Relaxed structures from a DFT study of interstitial H in amorphous In2O3

They can include metastable forms and reference structures, such as a clean host or a free molecule. Learned potentials proposed many of the starting structures, and made any amorphous part.

A periodic cell (1 H, 72 In and 108 O atoms, charge +1), relaxed in r2SCAN:
181
Lattice="13.4489 0 0 0 13.4489 0 0 0 13.4489" pbc="T T T"
O 9.156 3.918 0.23
In 2.313 7.587 0.226
In 2.179 12.691 0.25
In 5.026 10.338 0.291
In 13.395 10.407 0.45
O 9.664 0.557 0.536
O 4.042 6.491 0.463
O 6.816 1.691 0.555
In 10.673 8.363 0.845
O 12.101 1.723 0.971
O 7.087 7.497 1.098
O 3.367 11.273 1.098
In 8.524 12.018 1.098
O 3.472 0.622 1.202
In 7.982 5.503 1.22
O 6.987 10.581 1.195
O 1.421 9.116 1.342
In 11.61 13.138 1.314
In 10.131 2.5 1.37
O 1.028 6.337 1.395
O 0.358 12.354 1.385
In 2.227 2.224 1.619
In 12.694 5.042 1.624
O 3.513 3.894 1.75
O 4.552 8.995 1.833
O 10.415 11.518 1.81
O 12.268 9.45 1.94
O 11.621 6.784 2.005
O 0.702 3.622 2.202
In 5.086 7.043 2.185
In 7.236 1.434 2.644
O 6.172 5.14 2.556
In 7.476 9.091 2.57
O 9.554 8.706 2.694
In 2.88 9.98 2.724
O 11.325 3.725 2.755
In 0.008 7.879 2.816
O 7.785 12.942 2.792
O 8.783 2.706 2.941
In 2.006 5.172 2.958
In 12.813 2.296 3.245
O 8.882 5.638 3.186
O 1.361 1.257 3.332
O 11.98 0.319 3.401
In 11.025 10.236 3.421
In 4.777 3.848 3.467
In 0.56 12.772 3.533
O 5.521 1.964 3.647
O 3.544 6.435 3.587
In 10.402 6.975 3.824
O 0.227 5.936 3.855
O 6.427 7.674 3.863
O 2.129 11.547 4.037
O 1.421 8.769 4.077
In 9.83 3.839 4.39
In 7.081 5.79 4.395
O 11.873 8.41 4.436
O 7.331 10.123 4.444
O 12.744 11.271 4.377
O 2.903 3.731 4.477
O 3.911 9.648 4.585
O 9.852 11.275 4.831
In 7.62 12.238 4.782
O 5.5 12.571 4.871
O 13.382 3.07 5.157
In 2.894 7.697 5.207
In 1.844 2.016 5.291
In 11.461 12.71 5.294
O 7.691 0.833 5.432
O 5.507 4.598 5.375
O 10.98 5.439 5.351
In 5.719 9.084 5.424
In 5.546 1.06 5.538
In 0.848 10.189 5.54
In 3.699 11.801 5.474
O 10.47 2.227 5.611
O 8.226 4.66 5.749
In 13.235 5.252 5.743
O 9.505 7.748 5.702
O 0.068 0.273 5.753
In 8.797 9.725 6.037
O 3.331 0.632 6.099
In 3.538 4.717 6.341
O 4.706 7.405 6.286
O 1.948 6.032 6.377
In 11.514 8.286 6.525
In 12.165 2.284 6.824
O 2.048 11.419 6.844
O 2.017 8.773 6.868
O 12.717 9.937 6.859
O 4.785 10.638 6.939
O 7.869 11.465 6.863
In 9.082 1.287 6.966
In 9.393 5.925 7.025
O 2.358 3.048 7.12
O 7.148 8.74 7.118
O 10.599 13.077 7.09
In 6.615 4.07 7.191
O 12.918 6.873 7.199
O 5.506 2.212 7.287
In 1.021 13.115 7.512
O 12.885 4.141 7.572
O 10.168 10.031 7.785
O 4.753 5.043 8.043
O 7.443 5.91 8.127
In 5.71 7.179 8.061
In 3.644 1.598 8.163
O 8.062 2.886 8.183
In 1.358 7.277 8.186
In 3.258 9.892 8.17
In 6.484 10.55 8.195
O 0.041 1.491 8.333
O 10.499 7.349 8.264
O 10.758 1.837 8.45
In 9.305 11.981 8.45
O 10.256 4.692 8.477
O 8.152 0.237 8.581
In 1.007 3.424 8.806
In 12.005 5.718 8.794
In 12.226 10.35 8.784
O 2.418 0.078 9.032
O 13.172 12.189 9.028
O 5.249 9.001 9.062
In 6.79 1.6 9.35
In 9.269 8.691 9.312
O 0.797 5.609 9.388
O 2.813 8.142 9.532
In 11.931 0.56 9.629
O 2.96 3.014 9.666
In 9.664 3.086 9.673
O 0.154 8.937 9.664
O 8.201 10.478 9.717
O 5.853 11.799 9.715
O 4.902 1.039 9.807
O 2.755 11.001 9.955
In 4.358 4.561 10.097
In 7.424 5.604 10.254
O 5.426 6.441 10.308
O 10.982 9.501 10.331
O 10.449 12.532 10.305
O 6.298 3.747 10.368
In 4.151 12.643 10.414
In 1.177 12.531 10.609
O 8.207 7.508 10.703
O 0.519 3.3 10.941
O 11.856 6.107 10.912
In 4.72 8.278 10.921
In 1.818 9.359 11.011
O 8.098 1.716 11.083
O 8.96 4.47 11.091
In 12.426 8.069 11.181
O 10.948 2.025 11.265
In 6.985 11.265 11.341
O 13.135 0.353 11.364
In 0.797 5.331 11.498
In 2.546 2.32 11.613
O 2.744 0.044 11.788
In 9.576 0.467 11.843
O 2.943 4.778 11.766
In 10.431 10.807 11.886
O 0.928 7.39 12.008
O 6.195 9.408 12.096
O 1.075 11.042 12.2
H 12.35 12.692 12.221
In 12.802 2.266 12.449
In 7.404 3.155 12.415
In 10.474 5.17 12.355
O 3.415 8.961 12.362
O 8.615 12.069 12.369
O 4.444 2.574 12.526
O 5.363 12.293 12.455
In 7.872 8.142 12.686
O 12.004 9.219 12.8
O 11.811 12.103 12.847
O 12.346 4.437 13.062
O 6.536 4.882 13.132
O 9.317 9.545 13.126
O 1.31 1.936 13.238
In 5.083 0.754 13.372
In 4.429 4.547 13.364
O 9.491 6.712 13.39

A periodic cell (1 H, 72 In and 108 O atoms, charge +1), relaxed in HSE06:
181
Lattice="13.4489 0 0 0 13.4489 0 0 0 13.4489" pbc="T T T"
O 9.088 3.91 0.236
In 2.308 7.587 0.239
In 2.212 12.587 0.219
In 5.089 10.33 0.327
O 9.669 0.575 0.527
O 3.989 6.448 0.518
In 13.398 10.384 0.453
O 6.777 1.688 0.58
In 10.694 8.345 0.85
O 12.112 1.699 0.967
O 3.397 0.61 1.146
O 7.09 7.497 1.088
O 3.436 11.257 1.116
In 8.535 12.024 1.12
In 7.964 5.509 1.214
O 7.029 10.561 1.221
In 10.17 2.544 1.338
O 1.444 9.127 1.335
In 11.602 13.145 1.307
O 1.001 6.345 1.418
O 0.382 12.329 1.361
In 2.184 2.216 1.601
In 12.681 5.03 1.629
O 3.507 3.855 1.755
O 4.554 8.976 1.827
O 10.421 11.538 1.83
O 11.625 6.776 2.029
O 12.28 9.443 1.954
O 0.694 3.624 2.229
In 5.076 7.036 2.193
In 7.271 1.441 2.636
O 6.158 5.144 2.557
In 7.499 9.066 2.585
O 9.568 8.699 2.687
In 2.895 9.974 2.725
O 11.339 3.707 2.781
In 0.002 7.864 2.843
O 7.765 12.939 2.799
O 8.836 2.673 2.934
In 2.002 5.174 2.958
O 8.871 5.642 3.178
O 1.352 1.244 3.35
In 12.813 2.282 3.265
O 12.014 0.297 3.398
In 11.036 10.228 3.422
In 4.78 3.834 3.459
In 0.564 12.746 3.478
O 3.525 6.448 3.58
O 5.57 1.979 3.653
In 10.393 6.974 3.827
O 0.248 5.936 3.891
O 6.434 7.668 3.859
O 2.141 11.558 4.015
O 1.419 8.783 4.076
In 9.835 3.827 4.394
In 7.079 5.782 4.38
O 11.868 8.402 4.439
O 7.337 10.119 4.448
O 12.766 11.28 4.39
O 2.922 3.744 4.477
O 3.921 9.655 4.58
O 9.877 11.238 4.838
In 7.59 12.229 4.788
O 5.478 12.578 4.894
O 13.4 3.058 5.162
In 2.9 7.711 5.194
In 1.869 2.051 5.279
O 10.966 5.447 5.338
In 11.465 12.692 5.304
O 7.687 0.805 5.449
O 5.511 4.608 5.36
In 5.722 9.087 5.416
In 5.555 1.066 5.531
In 0.836 10.19 5.544
In 3.679 11.805 5.475
O 10.468 2.251 5.641
O 8.228 4.68 5.742
In 13.204 5.227 5.744
O 9.514 7.766 5.711
O 13.376 0.315 5.866
O 3.315 0.661 6.085
In 8.8 9.737 6.056
In 3.55 4.727 6.333
O 4.705 7.426 6.283
O 1.982 6.051 6.364
In 11.519 8.271 6.522
In 12.191 2.223 6.82
O 2.021 8.798 6.845
O 2.01 11.453 6.817
O 12.722 9.902 6.884
O 7.852 11.458 6.869
In 9.082 1.274 6.965
In 9.395 5.938 7.018
O 4.757 10.656 6.953
O 2.362 3.066 7.12
O 7.127 8.757 7.098
O 10.531 13.06 7.057
In 6.624 4.071 7.171
O 12.915 6.855 7.194
O 5.492 2.234 7.252
In 0.985 13.123 7.538
O 12.87 4.12 7.566
O 10.162 10.056 7.819
O 4.769 5.042 8.021
In 5.719 7.188 8.042
In 3.638 1.604 8.14
O 7.445 5.916 8.112
In 1.381 7.275 8.119
O 8.059 2.884 8.178
In 3.248 9.896 8.167
In 6.467 10.549 8.194
O 10.496 7.367 8.259
O 0.041 1.5 8.399
O 10.763 1.817 8.447
O 10.256 4.718 8.472
In 9.284 11.989 8.457
O 8.147 0.246 8.594
In 0.997 3.413 8.795
In 12.009 5.717 8.793
In 12.224 10.343 8.799
O 2.413 0.082 9.022
O 5.245 8.991 9.054
O 13.15 12.189 9.055
O 0.835 5.622 9.309
In 9.294 8.708 9.34
In 6.802 1.613 9.362
O 2.79 8.158 9.488
In 9.683 3.099 9.636
In 11.918 0.579 9.677
O 4.91 1.024 9.747
O 2.956 3.012 9.669
O 0.143 8.969 9.719
O 8.186 10.48 9.723
O 5.82 11.761 9.735
O 2.738 11.013 9.941
In 4.405 4.548 10.058
In 7.442 5.61 10.228
O 5.453 6.454 10.271
O 10.426 12.549 10.332
O 6.317 3.753 10.351
O 10.989 9.514 10.361
In 4.135 12.657 10.387
In 1.161 12.539 10.614
O 8.224 7.508 10.712
O 0.507 3.402 10.936
O 11.84 6.111 10.9
In 4.746 8.276 10.909
In 1.836 9.363 10.994
O 8.045 1.695 11.126
O 8.958 4.456 11.064
O 10.932 2.015 11.245
In 12.435 8.048 11.194
In 6.973 11.276 11.345
O 13.143 0.376 11.387
In 1.018 5.385 11.366
In 2.567 2.295 11.594
O 3.06 4.835 11.707
O 2.731 0.04 11.779
In 9.546 0.477 11.848
In 10.416 10.826 11.887
O 0.958 7.361 12.001
O 6.206 9.412 12.111
O 1.114 11.052 12.223
H 12.345 12.674 12.244
In 10.431 5.177 12.339
O 3.412 8.908 12.324
In 12.791 2.323 12.441
In 7.387 3.148 12.436
O 8.6 12.063 12.391
O 4.438 2.56 12.525
O 5.363 12.306 12.468
In 7.897 8.152 12.691
O 12.044 9.166 12.825
O 11.821 12.074 12.856
O 6.506 4.861 13.143
O 9.359 9.528 13.117
O 1.309 2.122 13.196
O 12.121 4.323 13.181
In 5.063 0.75 13.395
In 4.424 4.53 13.377
O 9.488 6.711 13.396

A periodic cell (72 In and 108 O atoms), relaxed in r2SCAN:
180
Lattice="13.4489 0 0 0 13.4489 0 0 0 13.4489" pbc="T T T"
O 9.095 3.897 0.236
In 2.376 7.679 0.3
In 5.01 10.281 0.278
In 2.193 12.611 0.281
In 13.274 10.465 0.403
O 9.652 0.567 0.52
O 6.759 1.69 0.52
O 4.015 6.434 0.471
In 10.663 8.334 0.867
O 12.12 1.688 0.988
O 7.058 7.489 1.104
In 8.49 11.985 1.1
O 3.442 0.619 1.186
In 7.958 5.486 1.218
O 6.943 10.525 1.221
O 3.455 11.299 1.169
In 10.168 2.515 1.339
O 1.354 9.194 1.323
In 11.6 13.095 1.25
O 1.031 6.38 1.401
O 0.406 12.363 1.425
In 2.212 2.222 1.618
O 3.514 3.878 1.745
In 12.687 5.051 1.651
O 4.317 8.862 1.7
O 11.611 6.782 2.036
O 12.219 9.474 1.953
O 10.326 11.589 1.956
O 0.695 3.634 2.216
In 5.078 7.012 2.173
In 7.232 1.436 2.586
O 6.174 5.119 2.553
In 7.504 9.059 2.588
O 9.553 8.679 2.725
In 2.827 9.997 2.724
O 11.319 3.717 2.779
In 13.441 7.911 2.791
O 7.692 12.924 2.763
O 8.797 2.676 2.916
In 1.999 5.179 2.946
In 12.804 2.277 3.23
O 8.873 5.637 3.19
O 1.359 1.262 3.336
O 11.976 0.304 3.401
In 11.006 10.24 3.449
In 4.765 3.832 3.461
In 0.546 12.775 3.542
O 5.542 1.962 3.643
O 3.556 6.402 3.599
O 0.216 5.949 3.848
O 6.402 7.668 3.85
In 10.407 6.963 3.852
O 1.409 8.776 4.072
O 2.117 11.55 4.066
In 9.816 3.821 4.379
In 7.073 5.782 4.391
O 7.338 10.111 4.449
O 12.734 11.269 4.406
O 2.893 3.72 4.471
O 11.865 8.416 4.46
O 3.926 9.64 4.54
In 7.632 12.231 4.769
O 9.837 11.273 4.871
O 5.509 12.558 4.885
O 13.368 3.07 5.153
In 2.9 7.703 5.179
In 1.827 2.006 5.299
In 11.448 12.733 5.278
O 7.705 0.815 5.436
O 5.507 4.585 5.364
O 10.97 5.423 5.358
In 5.714 9.089 5.423
In 5.564 1.055 5.529
In 0.843 10.204 5.548
In 3.696 11.812 5.478
O 10.462 2.218 5.611
O 0.105 0.262 5.748
O 8.225 4.654 5.744
In 13.229 5.254 5.732
O 9.502 7.742 5.726
O 3.351 0.637 6.092
In 8.794 9.722 6.058
In 3.532 4.72 6.318
O 1.948 6.044 6.343
O 4.706 7.4 6.276
In 11.513 8.303 6.548
In 12.157 2.297 6.82
O 2.041 8.79 6.841
O 12.746 9.927 6.903
O 4.785 10.629 6.922
O 2.054 11.428 6.862
O 7.874 11.465 6.873
In 9.086 1.275 6.973
In 9.402 5.918 7.028
O 2.363 3.053 7.115
O 7.135 8.737 7.105
O 10.598 13.075 7.084
In 6.622 4.059 7.181
O 12.91 6.873 7.187
O 5.52 2.199 7.288
In 1.015 13.113 7.542
O 12.881 4.152 7.572
O 10.181 10.03 7.806
O 4.76 5.026 8.014
In 5.717 7.181 8.048
O 7.452 5.907 8.112
In 1.359 7.307 8.138
In 3.644 1.591 8.152
O 8.072 2.877 8.173
In 3.262 9.902 8.173
In 6.486 10.553 8.189
O 0.053 1.51 8.287
O 10.507 7.351 8.286
O 10.769 1.833 8.453
O 10.256 4.691 8.487
In 9.32 11.983 8.465
O 8.154 0.228 8.588
In 1 3.423 8.803
In 12.012 5.716 8.803
In 12.231 10.36 8.821
O 2.427 0.081 9.05
O 5.249 9.01 9.05
O 13.169 12.199 9.064
In 6.791 1.595 9.346
O 0.84 5.645 9.317
In 9.301 8.704 9.352
O 2.818 8.144 9.517
In 11.957 0.597 9.67
O 2.945 3 9.664
In 9.667 3.074 9.677
O 0.158 8.929 9.669
O 8.195 10.478 9.711
O 5.841 11.801 9.701
O 4.901 1.036 9.807
O 2.741 11 9.948
In 4.398 4.529 10.057
In 7.445 5.609 10.237
O 5.462 6.449 10.248
O 6.325 3.734 10.335
O 10.465 12.554 10.318
O 10.999 9.521 10.376
In 4.128 12.635 10.394
O 8.238 7.504 10.72
In 1.136 12.533 10.675
O 11.866 6.073 10.919
In 4.73 8.261 10.901
O 0.527 3.45 10.955
In 1.832 9.355 11.015
O 8.101 1.707 11.075
O 8.953 4.463 11.086
O 13.36 0.655 11.204
In 12.449 8.025 11.175
O 10.941 2.029 11.27
In 6.973 11.267 11.33
In 1.038 5.431 11.392
In 2.491 2.229 11.564
O 3.078 4.898 11.678
O 2.763 0.021 11.83
In 9.582 0.455 11.844
O 1.012 7.428 12.007
In 10.468 10.825 11.952
O 6.211 9.392 12.082
O 1.133 11.038 12.226
O 3.459 8.991 12.346
In 7.403 3.143 12.409
In 10.44 5.173 12.36
O 8.59 12.062 12.379
O 5.348 12.268 12.44
In 12.799 2.336 12.457
O 4.39 2.561 12.478
In 7.878 8.148 12.701
O 12.028 9.038 12.844
O 11.855 11.908 12.98
O 6.516 4.873 13.107
O 1.31 2.104 13.233
O 12.139 4.332 13.201
O 9.314 9.551 13.176
In 5.031 0.739 13.329
In 4.419 4.514 13.341
O 9.454 6.699 13.411

A periodic cell (72 In and 108 O atoms), relaxed in HSE06:
180
Lattice="13.4489 0 0 0 13.4489 0 0 0 13.4489" pbc="T T T"
O 9.066 3.89 0.236
In 2.317 7.636 0.27
In 5.075 10.289 0.316
In 2.214 12.541 0.264
In 13.288 10.432 0.411
O 9.667 0.568 0.502
O 6.74 1.686 0.542
O 3.952 6.418 0.535
In 10.688 8.313 0.867
O 12.122 1.675 0.961
O 3.384 0.615 1.135
O 7.068 7.487 1.092
In 8.52 12.013 1.121
In 7.946 5.492 1.214
O 7.013 10.528 1.22
O 3.495 11.277 1.165
In 11.625 13.092 1.233
In 10.183 2.524 1.317
O 1.401 9.179 1.32
O 0.993 6.373 1.426
O 0.428 12.342 1.418
In 2.175 2.219 1.598
In 12.672 5.037 1.637
O 3.502 3.85 1.757
O 4.454 8.916 1.774
O 12.241 9.457 1.97
O 10.349 11.613 1.969
O 11.611 6.765 2.061
O 0.679 3.639 2.236
In 5.064 7.014 2.188
In 7.247 1.445 2.59
O 6.151 5.127 2.561
In 7.503 9.049 2.591
O 9.556 8.678 2.707
In 2.862 9.979 2.724
O 11.325 3.697 2.777
In 13.438 7.892 2.824
O 7.692 12.936 2.773
O 8.828 2.654 2.91
In 1.989 5.177 2.956
In 12.803 2.272 3.249
O 8.86 5.635 3.185
O 1.354 1.266 3.334
O 12.002 0.299 3.4
In 11.013 10.233 3.44
In 4.755 3.826 3.465
In 0.561 12.768 3.534
O 3.53 6.417 3.597
O 5.574 1.982 3.654
In 10.389 6.97 3.849
O 0.241 5.952 3.89
O 6.417 7.662 3.854
O 2.133 11.546 4.045
O 1.411 8.779 4.076
In 9.813 3.827 4.368
In 7.062 5.776 4.381
O 7.336 10.112 4.45
O 12.746 11.269 4.409
O 2.896 3.72 4.484
O 11.854 8.408 4.461
O 3.923 9.639 4.56
In 7.601 12.224 4.772
O 9.856 11.24 4.872
O 5.488 12.563 4.897
O 13.361 3.056 5.168
In 2.899 7.706 5.186
In 1.822 2.007 5.299
O 10.954 5.434 5.343
In 11.458 12.714 5.27
O 5.498 4.596 5.36
In 5.715 9.088 5.417
O 7.69 0.79 5.454
In 5.557 1.056 5.525
In 0.838 10.2 5.548
In 3.685 11.803 5.479
O 10.44 2.262 5.638
O 8.216 4.676 5.74
In 13.207 5.247 5.739
O 9.509 7.762 5.731
O 0.11 0.248 5.754
O 3.345 0.654 6.087
In 8.794 9.733 6.068
In 3.53 4.71 6.324
O 4.705 7.419 6.282
O 1.973 6.05 6.357
In 11.516 8.295 6.541
In 12.136 2.307 6.831
O 2.033 8.795 6.837
O 2.037 11.434 6.846
O 12.749 9.901 6.915
O 4.769 10.642 6.941
O 7.865 11.46 6.879
In 9.076 1.271 6.965
In 9.393 5.935 7.018
O 10.568 13.083 7.044
O 2.355 3.053 7.121
O 7.121 8.754 7.09
In 6.618 4.064 7.168
O 12.904 6.866 7.19
O 5.505 2.215 7.262
In 1.002 13.113 7.546
O 12.872 4.154 7.574
O 10.184 10.058 7.836
O 4.763 5.022 8.008
In 5.721 7.19 8.038
In 3.64 1.596 8.139
O 7.445 5.912 8.103
In 1.373 7.296 8.113
O 8.058 2.877 8.172
In 3.252 9.903 8.165
In 6.476 10.551 8.193
O 0.029 1.51 8.285
O 10.492 7.371 8.275
O 10.759 1.827 8.457
O 10.254 4.707 8.465
In 9.312 11.993 8.458
O 8.159 0.238 8.592
In 0.99 3.409 8.793
In 12.002 5.726 8.799
In 12.241 10.351 8.827
O 2.414 0.092 9.039
O 5.252 9 9.05
O 13.16 12.198 9.073
O 0.843 5.651 9.288
In 6.8 1.601 9.352
In 9.326 8.724 9.381
O 2.806 8.162 9.489
In 9.668 3.095 9.649
In 11.947 0.61 9.684
O 2.943 3.002 9.674
O 0.157 8.953 9.711
O 8.192 10.485 9.716
O 5.823 11.77 9.723
O 4.91 1.018 9.757
O 2.738 11.01 9.937
In 4.423 4.525 10.042
In 7.451 5.621 10.218
O 5.475 6.461 10.234
O 6.333 3.748 10.339
O 10.451 12.578 10.329
O 11.016 9.537 10.403
In 4.122 12.642 10.38
O 8.244 7.51 10.726
In 1.125 12.535 10.674
O 0.505 3.481 10.918
O 11.804 6.1 10.889
In 4.75 8.268 10.898
In 1.852 9.36 11.004
O 8.061 1.702 11.103
O 8.948 4.464 11.065
O 13.354 0.659 11.208
In 12.461 8.011 11.182
O 10.927 2.03 11.252
In 1.126 5.418 11.327
In 6.972 11.275 11.339
In 2.514 2.204 11.556
O 3.141 4.931 11.659
O 2.747 0.011 11.816
In 9.559 0.472 11.837
In 10.457 10.856 11.943
O 1.024 7.375 11.981
O 6.22 9.402 12.099
O 1.15 11.039 12.229
In 10.416 5.18 12.344
O 3.45 8.932 12.331
In 12.796 2.361 12.435
In 7.384 3.143 12.425
O 8.59 12.06 12.389
O 5.356 12.292 12.45
O 4.386 2.555 12.488
In 7.902 8.158 12.706
O 12.101 8.954 12.888
O 11.867 11.854 13.001
O 6.485 4.846 13.142
O 9.373 9.519 13.138
O 1.315 2.255 13.196
O 12.064 4.305 13.219
In 5.024 0.743 13.352
In 4.401 4.513 13.361
O 9.456 6.688 13.418

A periodic cell (1 H, 72 In and 108 O atoms, charge +1), relaxed in r2SCAN:
181
Lattice="13.4489 0 0 0 13.4489 0 0 0 13.4489" pbc="T T T"
O 9.146 3.917 0.234
In 2.198 12.654 0.234
In 2.366 7.659 0.283
In 5.007 10.294 0.28
O 4.039 6.455 0.444
In 13.312 10.47 0.399
O 9.654 0.573 0.53
O 6.817 1.698 0.557
In 10.668 8.364 0.865
O 12.101 1.716 0.982
O 7.073 7.5 1.103
O 3.42 11.301 1.128
In 8.489 11.99 1.101
O 3.454 0.627 1.178
In 7.979 5.502 1.221
O 6.94 10.544 1.222
O 1.365 9.183 1.316
In 11.585 13.115 1.267
In 10.139 2.511 1.374
O 1.042 6.375 1.401
O 0.395 12.378 1.375
In 2.213 2.219 1.614
O 3.514 3.88 1.744
In 12.696 5.065 1.666
O 4.35 8.889 1.717
O 12.239 9.496 1.944
O 10.353 11.557 1.89
O 11.62 6.804 2.022
O 0.702 3.626 2.198
In 5.083 7.025 2.17
O 6.177 5.131 2.549
In 7.243 1.437 2.645
In 7.504 9.072 2.586
O 9.56 8.7 2.721
In 2.835 10.004 2.715
O 11.324 3.728 2.772
In 0.001 7.916 2.788
O 7.726 12.929 2.777
O 8.787 2.708 2.946
In 2.005 5.18 2.947
In 12.807 2.289 3.239
O 8.883 5.649 3.189
O 1.355 1.252 3.341
O 11.986 0.308 3.386
In 11.017 10.252 3.445
In 4.776 3.844 3.461
In 0.544 12.763 3.487
O 5.523 1.962 3.647
O 3.555 6.416 3.59
O 0.211 5.941 3.837
In 10.412 6.976 3.843
O 6.406 7.676 3.849
O 2.114 11.563 4.047
O 1.414 8.781 4.067
In 9.835 3.833 4.403
In 7.081 5.791 4.388
O 11.876 8.427 4.449
O 7.34 10.118 4.449
O 12.745 11.297 4.407
O 2.905 3.735 4.471
O 3.92 9.657 4.545
In 7.624 12.234 4.778
O 9.845 11.29 4.858
O 5.502 12.568 4.888
O 13.391 3.085 5.142
In 2.898 7.707 5.181
In 1.849 2.031 5.282
In 11.444 12.744 5.291
O 7.703 0.83 5.425
O 5.511 4.599 5.367
O 10.979 5.439 5.358
In 5.714 9.092 5.418
In 5.556 1.06 5.537
In 0.838 10.197 5.543
In 3.69 11.808 5.473
O 10.489 2.203 5.599
O 8.231 4.666 5.748
In 13.231 5.245 5.731
O 9.51 7.751 5.72
O 13.435 0.358 5.832
O 3.323 0.636 6.095
In 8.797 9.727 6.053
In 3.538 4.725 6.328
O 1.948 6.039 6.35
O 4.699 7.411 6.279
In 11.52 8.29 6.538
In 12.202 2.244 6.81
O 2.025 8.783 6.846
O 2.032 11.436 6.844
O 12.73 9.93 6.885
O 4.778 10.634 6.927
O 7.865 11.468 6.868
In 9.091 1.287 6.966
In 9.395 5.935 7.032
O 2.354 3.05 7.118
O 7.135 8.739 7.101
O 10.603 13.07 7.112
In 6.621 4.07 7.181
O 12.919 6.862 7.193
O 5.507 2.213 7.283
In 1.008 13.127 7.521
O 12.884 4.123 7.566
O 10.171 10.034 7.801
O 4.756 5.04 8.027
In 5.714 7.18 8.048
O 7.447 5.913 8.124
In 3.643 1.593 8.154
O 8.067 2.889 8.172
In 1.365 7.279 8.152
In 3.264 9.884 8.164
In 6.481 10.548 8.188
O 10.515 7.357 8.283
O 0.039 1.489 8.419
O 10.758 1.852 8.431
O 10.251 4.706 8.488
In 9.297 11.98 8.459
O 8.153 0.243 8.582
In 1.005 3.426 8.809
In 12.014 5.707 8.793
In 12.22 10.352 8.803
O 2.423 0.063 9.027
O 5.252 9.001 9.055
O 13.168 12.197 9.055
In 6.795 1.609 9.348
In 9.294 8.7 9.342
O 0.827 5.611 9.358
O 2.82 8.127 9.511
In 11.902 0.558 9.619
O 2.957 3.004 9.66
In 9.668 3.087 9.667
O 0.158 8.935 9.663
O 8.194 10.474 9.711
O 5.863 11.806 9.705
O 4.904 1.045 9.801
O 2.787 10.981 9.952
In 4.38 4.546 10.074
In 7.438 5.606 10.251
O 5.441 6.437 10.287
O 10.448 12.55 10.314
O 6.316 3.74 10.352
O 10.992 9.523 10.365
In 4.172 12.65 10.425
In 1.219 12.465 10.58
O 8.225 7.507 10.718
O 11.888 6.084 10.916
In 4.741 8.269 10.912
O 0.513 3.341 10.957
In 1.833 9.327 11.008
O 8.129 1.73 11.072
O 8.973 4.47 11.09
O 11.003 1.991 11.245
In 12.444 8.05 11.177
In 6.99 11.265 11.334
O 13.14 0.291 11.435
In 0.904 5.374 11.456
In 2.559 2.32 11.611
O 2.986 4.765 11.735
O 2.721 0.043 11.773
In 9.582 0.462 11.851
O 0.983 7.406 12.009
In 10.474 10.824 11.951
H 12.629 13.049 12.003
O 6.21 9.405 12.09
O 1.117 11.027 12.187
O 3.45 8.98 12.346
In 7.419 3.152 12.418
In 10.465 5.193 12.362
O 8.6 12.072 12.382
O 5.354 12.296 12.439
In 12.789 2.365 12.495
O 4.461 2.559 12.514
In 7.881 8.152 12.698
O 12.008 9.129 12.82
O 11.868 12.031 12.897
O 12.267 4.426 13.137
O 6.543 4.883 13.117
O 1.301 1.99 13.221
O 9.309 9.567 13.17
In 5.091 0.747 13.386
In 4.443 4.524 13.359
O 9.477 6.72 13.405
